Relaxed surfaces of Mn5Ge2Si (Cmcm)

Miller indices refer to the conventional cell with roughly a = 12.3 Å, b = 7.1 Å, c = 5.0 Å. A slab's termination, or an adsorbate's site, needn't be the most stable one. Unless it was free, the lattice is the bulk crystal's, which may come from another functional.

A (001) slab with H added as an adsorbate (16 Ge, 1 H, 40 Mn and 8 Si atoms, net moment 112.4 μB), relaxed in RPBE with the first 34 atoms held:
65
Lattice="7.1494 0 0 0 12.3437 0 0 0 24.2153" pbc="T T F"
Mn 7.129 4.27 5.954
Mn 7.129 8.074 5.954
Ge 5.715 2.419 6.88
Ge 2.199 3.754 6.934
Ge 2.199 8.589 6.934
Ge 5.715 9.924 6.88
Si 6.371 6.172 7.241
Si 2.8 0 7.253
Mn 5.29 0 7.33
Mn 0.9 1.507 7.304
Mn 0.9 10.836 7.304
Mn 4.491 4.681 7.354
Mn 1.656 6.172 7.375
Mn 4.491 7.662 7.354
Mn 3.586 2.051 8.224
Mn 3.586 10.293 8.224
Mn 7.134 4.133 8.419
Mn 7.134 8.211 8.419
Si 4.263 0 9.593
Mn 6.232 1.478 9.575
Ge 1.407 2.455 9.635
Mn 2.652 4.721 9.568
Mn 2.652 7.623 9.568
Ge 1.407 9.889 9.635
Mn 6.232 10.866 9.575
Mn 1.77 0 9.685
Ge 4.963 3.721 9.656
Si 0.689 6.172 9.666
Mn 5.361 6.172 9.733
Ge 4.963 8.623 9.656
Mn 3.568 2.002 10.809
Mn 3.568 10.342 10.809
Mn 0.006 4.17 10.907
Mn 0.006 8.174 10.907
Si 2.892 0 12.048
Mn 5.37 0 11.966
Mn 1.783 6.172 12.018
Mn 0.929 1.45 12.146
Ge 5.766 2.45 12.061
Ge 2.166 3.722 12.1
Mn 4.487 4.686 12.107
Si 6.443 6.172 12.141
Mn 4.487 7.658 12.107
Ge 2.166 8.622 12.1
Ge 5.766 9.893 12.061
Mn 0.929 10.894 12.146
Mn 3.59 2.035 13.291
Mn 3.59 10.309 13.291
Mn 7.143 4.118 13.499
Mn 7.143 8.226 13.499
Mn 1.93 0 14.348
Mn 6.266 1.479 14.356
Mn 2.714 4.754 14.411
Si 0.711 6.172 14.429
Mn 5.293 6.172 14.376
Mn 2.714 7.589 14.411
Mn 6.266 10.865 14.356
Si 4.374 0 14.46
Ge 1.407 2.443 14.773
Ge 5.028 3.71 14.792
Ge 5.028 8.634 14.792
Ge 1.407 9.9 14.773
H 3.595 6.171 15.13
Mn 3.618 1.896 15.745
Mn 3.618 10.447 15.745

A (001) slab with S added as an adsorbate (16 Ge, 40 Mn, 1 S and 8 Si atoms, net moment 113.8 μB), relaxed in RPBE with the first 34 atoms held:
65
Lattice="7.1494 0 0 0 12.3437 0 0 0 24.2153" pbc="T T F"
Mn 7.129 4.27 5.954
Mn 7.129 8.074 5.954
Ge 5.715 2.419 6.88
Ge 2.199 3.754 6.934
Ge 2.199 8.589 6.934
Ge 5.715 9.924 6.88
Si 6.371 6.172 7.241
Si 2.8 0 7.253
Mn 5.29 0 7.33
Mn 0.9 1.507 7.304
Mn 0.9 10.836 7.304
Mn 4.491 4.681 7.354
Mn 1.656 6.172 7.375
Mn 4.491 7.662 7.354
Mn 3.586 2.051 8.224
Mn 3.586 10.293 8.224
Mn 7.134 4.133 8.419
Mn 7.134 8.211 8.419
Si 4.263 0 9.593
Mn 6.232 1.478 9.575
Ge 1.407 2.455 9.635
Mn 2.652 4.721 9.568
Mn 2.652 7.623 9.568
Ge 1.407 9.889 9.635
Mn 6.232 10.866 9.575
Mn 1.77 0 9.685
Ge 4.963 3.721 9.656
Si 0.689 6.172 9.666
Mn 5.361 6.172 9.733
Ge 4.963 8.623 9.656
Mn 3.568 2.002 10.809
Mn 3.568 10.342 10.809
Mn 0.006 4.17 10.907
Mn 0.006 8.174 10.907
Mn 5.361 0 11.902
Mn 1.797 6.172 12.015
Si 2.89 0 12.095
Mn 0.937 1.45 12.131
Ge 5.77 2.447 12.054
Ge 2.17 3.719 12.078
Mn 4.492 4.693 12.136
Si 6.457 6.172 12.123
Mn 4.492 7.65 12.136
Ge 2.17 8.624 12.078
Ge 5.77 9.896 12.054
Mn 0.937 10.894 12.131
Mn 3.613 2.065 13.311
Mn 3.613 10.278 13.311
Mn 7.126 4.13 13.49
Mn 7.126 8.214 13.49
Si 4.399 0 14.263
Mn 6.296 1.479 14.349
Mn 6.296 10.865 14.349
Mn 2.704 4.71 14.397
Mn 5.428 6.172 14.407
Mn 2.704 7.633 14.397
Mn 1.875 0 14.512
Si 0.773 6.172 14.457
Ge 1.429 2.47 14.697
Ge 1.429 9.874 14.697
Ge 5.004 3.724 14.836
Ge 5.003 8.62 14.836
Mn 3.617 1.772 15.838
Mn 3.617 10.572 15.839
S 2.613 0 16.907

A (001) slab (16 Ge, 40 Mn and 8 Si atoms, net moment 113.4 μB), relaxed in RPBE with the first 34 atoms held:
64
Lattice="7.1494 0 0 0 12.3437 0 0 0 24.2153" pbc="T T F"
Mn 7.129 4.27 5.954
Mn 7.129 8.074 5.954
Ge 5.715 2.419 6.88
Ge 2.199 3.754 6.934
Ge 2.199 8.589 6.934
Ge 5.715 9.924 6.88
Si 6.371 6.172 7.241
Si 2.8 0 7.253
Mn 5.29 0 7.33
Mn 0.9 1.507 7.304
Mn 0.9 10.836 7.304
Mn 4.491 4.681 7.354
Mn 1.656 6.172 7.375
Mn 4.491 7.662 7.354
Mn 3.586 2.051 8.224
Mn 3.586 10.293 8.224
Mn 7.134 4.133 8.419
Mn 7.134 8.211 8.419
Si 4.263 0 9.593
Mn 6.232 1.478 9.575
Ge 1.407 2.455 9.635
Mn 2.652 4.721 9.568
Mn 2.652 7.623 9.568
Ge 1.407 9.889 9.635
Mn 6.232 10.866 9.575
Mn 1.77 0 9.685
Ge 4.963 3.721 9.656
Si 0.689 6.172 9.666
Mn 5.361 6.172 9.733
Ge 4.963 8.623 9.656
Mn 3.568 2.002 10.809
Mn 3.568 10.342 10.809
Mn 0.006 4.17 10.907
Mn 0.006 8.174 10.907
Mn 5.362 0 11.987
Mn 1.804 6.172 12.028
Si 2.885 0 12.051
Mn 0.922 1.45 12.146
Ge 5.761 2.452 12.06
Ge 2.168 3.716 12.08
Mn 4.491 4.694 12.138
Si 6.461 6.172 12.12
Mn 4.491 7.65 12.138
Ge 2.168 8.628 12.08
Ge 5.761 9.892 12.06
Mn 0.922 10.894 12.146
Mn 3.59 2.039 13.296
Mn 3.59 10.305 13.296
Mn 7.139 4.122 13.489
Mn 7.139 8.222 13.489
Mn 1.919 0 14.342
Mn 6.234 1.489 14.363
Mn 2.674 4.666 14.411
Mn 5.434 6.172 14.383
Mn 2.674 7.678 14.411
Mn 6.234 10.855 14.363
Si 4.353 0 14.482
Si 0.773 6.172 14.462
Ge 1.376 2.418 14.779
Ge 5.01 3.754 14.831
Ge 5.009 8.59 14.831
Ge 1.376 9.926 14.779
Mn 3.595 1.907 15.758
Mn 3.595 10.437 15.759
